Relaxed structures from a DFT study of CH2CHCH adsorbed on Al/Ni-terminated NiAl(110)

They can include metastable forms and reference structures, such as a clean host or a free molecule. Learned potentials proposed many of the starting structures, and made any amorphous part.

A slab (Al32C3H4Ni32), relaxed in rev-vdW-DF2 with the first 32 atoms held:
71
Lattice="9.9787 0 0 -3.3262 9.408 0 0 0 22.5" pbc="T T F"
Ni 0 0 6
Al 2.495 0 6
Ni 4.989 0 6
Al 7.484 0 6
Al -0.832 2.352 6
Ni 1.663 2.352 6
Al 4.158 2.352 6
Ni 6.652 2.352 6
Ni -1.663 4.704 6
Al 0.832 4.704 6
Ni 3.326 4.704 6
Al 5.821 4.704 6
Al -2.495 7.056 6
Ni 0 7.056 6
Al 2.495 7.056 6
Ni 4.989 7.056 6
Al 0.832 1.176 8.037
Ni 3.326 1.176 8.037
Al 5.821 1.176 8.037
Ni 8.316 1.176 8.037
Ni 0 3.528 8.037
Al 2.495 3.528 8.037
Ni 4.989 3.528 8.037
Al 7.484 3.528 8.037
Al -0.832 5.88 8.037
Ni 1.663 5.88 8.037
Al 4.158 5.88 8.037
Ni 6.653 5.88 8.037
Ni -1.663 8.232 8.037
Al 0.832 8.232 8.037
Ni 3.326 8.232 8.037
Al 5.821 8.232 8.037
Ni 0.014 0.002 10.012
Al 7.495 0.016 10.047
Ni 1.649 2.329 9.998
Al 4.161 2.349 10.016
Al -0.826 2.36 10.028
Ni 6.669 2.37 10.011
Al 5.819 4.714 10.046
Ni 8.303 4.706 10.018
Al 7.483 7.051 10.04
Al -0.829 9.388 10.043
Al 0.825 4.692 10.057
Ni 3.324 4.712 10.055
Ni 0.042 7.052 10.11
Al 2.496 7.062 10.145
Ni 4.947 7.065 10.127
Ni 1.659 9.386 10.077
Ni 3.318 1.184 11.908
Ni 4.992 3.502 11.942
Ni 8.367 1.251 11.955
Ni -0.02 3.476 11.978
Ni 1.616 5.711 12.043
Ni 6.654 5.884 11.973
Ni -1.671 8.211 11.97
Al 5.833 1.223 12.082
Al 2.487 3.435 12.091
Al 5.874 8.258 12.141
Ni 3.448 8.389 12.081
Al 0.845 1.154 12.171
Al 7.477 3.54 12.181
Al -0.853 5.843 12.154
Al 4.17 5.816 12.175
Al 0.768 8.245 12.275
C 2.154 8.563 13.686
C 2.92 6.17 13.842
H 1.822 5.897 13.887
C 3.099 7.61 14.099
H 5.5 0.097 14.261
H 3.414 5.507 14.568
H 3.875 7.887 14.823

A slab (Al32C3H4Ni32), relaxed in rev-vdW-DF2 with the first 32 atoms held:
71
Lattice="9.9787 0 0 -3.3262 9.408 0 0 0 22.5" pbc="T T F"
Ni 0 0 6
Al 2.495 0 6
Ni 4.989 0 6
Al 7.484 0 6
Al -0.832 2.352 6
Ni 1.663 2.352 6
Al 4.158 2.352 6
Ni 6.652 2.352 6
Ni -1.663 4.704 6
Al 0.832 4.704 6
Ni 3.326 4.704 6
Al 5.821 4.704 6
Al -2.495 7.056 6
Ni 0 7.056 6
Al 2.495 7.056 6
Ni 4.989 7.056 6
Al 0.832 1.176 8.037
Ni 3.326 1.176 8.037
Al 5.821 1.176 8.037
Ni 8.316 1.176 8.037
Ni 0 3.528 8.037
Al 2.495 3.528 8.037
Ni 4.989 3.528 8.037
Al 7.484 3.528 8.037
Al -0.832 5.88 8.037
Ni 1.663 5.88 8.037
Al 4.158 5.88 8.037
Ni 6.653 5.88 8.037
Ni -1.663 8.232 8.037
Al 0.832 8.232 8.037
Ni 3.326 8.232 8.037
Al 5.821 8.232 8.037
Al 7.484 0.011 10.024
Ni 9.975 0.002 10.013
Al -0.819 2.342 10.03
Ni 6.644 2.375 10.04
Al 0.826 4.705 10.038
Ni 8.301 4.704 10.024
Ni -0.018 7.06 10.014
Al 2.483 7.063 10.037
Al -0.843 9.397 10.033
Ni 1.66 9.404 10.011
Ni 1.692 2.368 10.077
Al 4.167 2.373 10.117
Ni 3.324 4.702 10.138
Al 5.805 4.717 10.063
Ni 4.976 7.039 10.069
Al 7.472 7.048 10.072
Ni 3.288 1.079 11.946
Ni 0.004 3.514 11.945
Ni 1.625 5.898 11.93
Ni 3.323 8.286 11.94
Ni 8.326 1.157 11.957
Ni 6.715 5.869 12.028
Ni -1.661 8.232 11.983
Al 5.823 1.142 12.134
Ni 5.19 3.472 12.092
Al 7.588 3.483 12.098
Al 5.832 8.259 12.123
Al 0.815 1.159 12.152
Al -0.816 5.878 12.157
Al 4.056 6.007 12.201
Al 0.834 8.217 12.162
Al 2.449 3.518 12.279
C 5.152 5.014 13.519
H 6.13 5.364 13.937
C 4.666 3.835 14.126
C 3.214 3.524 14.196
H 3.016 2.557 14.681
H 2.65 4.312 14.724
H 5.327 3.268 14.798

A slab (Al32C3H4Ni32), relaxed in rev-vdW-DF2 with the first 32 atoms held:
71
Lattice="9.9787 0 0 -3.3262 9.408 0 0 0 22.5" pbc="T T F"
Ni 0 0 6
Al 2.495 0 6
Ni 4.989 0 6
Al 7.484 0 6
Al -0.832 2.352 6
Ni 1.663 2.352 6
Al 4.158 2.352 6
Ni 6.652 2.352 6
Ni -1.663 4.704 6
Al 0.832 4.704 6
Ni 3.326 4.704 6
Al 5.821 4.704 6
Al -2.495 7.056 6
Ni 0 7.056 6
Al 2.495 7.056 6
Ni 4.989 7.056 6
Al 0.832 1.176 8.037
Ni 3.326 1.176 8.037
Al 5.821 1.176 8.037
Ni 8.316 1.176 8.037
Ni 0 3.528 8.037
Al 2.495 3.528 8.037
Ni 4.989 3.528 8.037
Al 7.484 3.528 8.037
Al -0.832 5.88 8.037
Ni 1.663 5.88 8.037
Al 4.158 5.88 8.037
Ni 6.653 5.88 8.037
Ni -1.663 8.232 8.037
Al 0.832 8.232 8.037
Ni 3.326 8.232 8.037
Al 5.821 8.232 8.037
Ni 4.976 0.02 10.022
Al 7.484 0.017 10.028
Ni 9.973 0.014 10.013
Ni 1.662 2.355 10.035
Al 9.14 2.353 10.037
Al 0.809 4.711 10.03
Ni 8.286 4.706 10.03
Ni -0.018 7.063 10.026
Al 2.472 7.076 10.045
Al 4.152 2.381 10.073
Ni 6.616 2.384 10.06
Ni 3.335 4.736 10.108
Al 5.789 4.707 10.101
Ni 4.963 7.037 10.084
Al 7.464 7.056 10.077
Al -0.844 9.405 10.051
Ni 1.599 5.893 11.942
Ni 3.313 8.286 11.946
Ni 3.3 1.144 11.959
Ni 8.32 1.186 11.968
Ni -0.006 3.534 11.966
Ni 6.695 5.869 12.034
Ni -1.673 8.253 11.99
Al 5.845 1.138 12.104
Al 2.435 3.546 12.089
Al 7.536 3.501 12.096
Al 5.821 8.281 12.111
Al 0.816 1.18 12.159
Ni 4.984 3.444 12.187
Al -0.842 5.895 12.163
Al 4.024 6.012 12.249
Al 0.817 8.239 12.164
C 5.218 5.166 13.597
C 3.745 3.196 13.975
H 6.12 5.674 14.012
H 2.856 3.829 14.187
C 5 3.892 14.174
H 3.638 2.213 14.444
H 5.746 3.438 14.839

A slab (Al32C3H4Ni32), relaxed in rev-vdW-DF2 with the first 32 atoms held:
71
Lattice="9.9787 0 0 -3.3262 9.408 0 0 0 22.5" pbc="T T F"
Ni 0 0 6
Al 2.495 0 6
Ni 4.989 0 6
Al 7.484 0 6
Al -0.832 2.352 6
Ni 1.663 2.352 6
Al 4.158 2.352 6
Ni 6.652 2.352 6
Ni -1.663 4.704 6
Al 0.832 4.704 6
Ni 3.326 4.704 6
Al 5.821 4.704 6
Al -2.495 7.056 6
Ni 0 7.056 6
Al 2.495 7.056 6
Ni 4.989 7.056 6
Al 0.832 1.176 8.037
Ni 3.326 1.176 8.037
Al 5.821 1.176 8.037
Ni 8.316 1.176 8.037
Ni 0 3.528 8.037
Al 2.495 3.528 8.037
Ni 4.989 3.528 8.037
Al 7.484 3.528 8.037
Al -0.832 5.88 8.037
Ni 1.663 5.88 8.037
Al 4.158 5.88 8.037
Ni 6.653 5.88 8.037
Ni -1.663 8.232 8.037
Al 0.832 8.232 8.037
Ni 3.326 8.232 8.037
Al 5.821 8.232 8.037
Ni 0.021 0.022 10.039
Al 2.522 -0.001 10.036
Ni 1.666 2.346 10.016
Al 4.153 2.317 10.018
Al -0.822 2.377 10.028
Ni 6.658 2.35 10.004
Al 0.818 4.694 10.038
Ni 0.007 7.053 10.025
Ni 3.329 4.683 10.061
Al 5.813 4.712 10.079
Ni 8.288 4.721 10.058
Al 2.516 7.053 10.108
Ni 4.989 7.052 10.101
Al 7.483 7.052 10.085
Ni 1.705 9.382 10.067
Al 4.176 9.401 10.053
Ni 8.365 1.253 11.933
Ni 4.951 3.41 11.915
Ni 3.346 1.149 11.979
Ni -0.006 3.528 11.982
Ni 1.593 5.81 11.973
Ni -1.603 8.284 11.965
Al 5.836 1.188 12.12
Al 7.485 3.51 12.13
Ni 6.649 5.851 12.078
Al 0.862 8.201 12.15
Ni 3.415 8.286 12.073
Al 5.901 8.277 12.11
Al 0.866 1.196 12.173
Al 2.472 3.481 12.166
Al 4.054 5.792 12.191
Al -0.847 5.888 12.164
C 5.316 5.927 13.741
H 3.567 8.131 13.917
C 4.683 8.334 13.913
H 5.694 5.091 14.34
C 5.463 7.19 14.327
H 4.885 9.275 14.435
H 6.194 7.346 15.132

A slab (Al32C3H4Ni32), relaxed in rev-vdW-DF2 with the first 32 atoms held:
71
Lattice="9.9787 0 0 -3.3262 9.408 0 0 0 22.5" pbc="T T F"
Ni 0 0 6
Al 2.495 0 6
Ni 4.989 0 6
Al 7.484 0 6
Al -0.832 2.352 6
Ni 1.663 2.352 6
Al 4.158 2.352 6
Ni 6.652 2.352 6
Ni -1.663 4.704 6
Al 0.832 4.704 6
Ni 3.326 4.704 6
Al 5.821 4.704 6
Al -2.495 7.056 6
Ni 0 7.056 6
Al 2.495 7.056 6
Ni 4.989 7.056 6
Al 0.832 1.176 8.037
Ni 3.326 1.176 8.037
Al 5.821 1.176 8.037
Ni 8.316 1.176 8.037
Ni 0 3.528 8.037
Al 2.495 3.528 8.037
Ni 4.989 3.528 8.037
Al 7.484 3.528 8.037
Al -0.832 5.88 8.037
Ni 1.663 5.88 8.037
Al 4.158 5.88 8.037
Ni 6.653 5.88 8.037
Ni -1.663 8.232 8.037
Al 0.832 8.232 8.037
Ni 3.326 8.232 8.037
Al 5.821 8.232 8.037
Ni 6.647 2.354 10.014
Ni -1.665 4.709 10.011
Al 0.846 4.698 10.017
Ni 3.335 4.695 10.025
Al 5.827 4.701 10.046
Al 2.516 7.036 10.039
Ni 4.995 7.044 10.015
Ni -0.002 7.06 10.048
Ni 1.674 9.399 10.032
Al 4.174 9.399 10.018
Ni 0.045 0.028 10.128
Ni 1.669 2.31 10.098
Al 4.157 2.34 10.075
Al 9.143 2.356 10.062
Al -2.482 7.072 10.09
Al -0.826 9.398 10.089
Ni 8.255 1.135 11.937
Ni 0.021 3.602 11.935
Ni 3.362 8.232 11.949
Ni 5.027 3.545 11.977
Ni 1.682 5.834 11.955
Ni 6.65 5.841 11.982
Ni 3.357 1.133 12.082
Al 5.83 1.181 12.141
Al 2.535 3.514 12.143
Al 7.506 3.51 12.149
Al -0.828 5.845 12.137
Ni -1.585 8.155 12.144
Al 0.933 8.163 12.069
Al 5.825 8.186 12.109
Al 4.166 5.872 12.164
Al 0.732 1.285 12.271
C -0.301 9.165 13.483
H 0.471 8.552 14.026
C 0.831 0.741 14.228
C -1.535 9.025 14.163
H -0.133 0.473 14.682
H 1.256 1.608 14.763
H -1.632 8.217 14.902
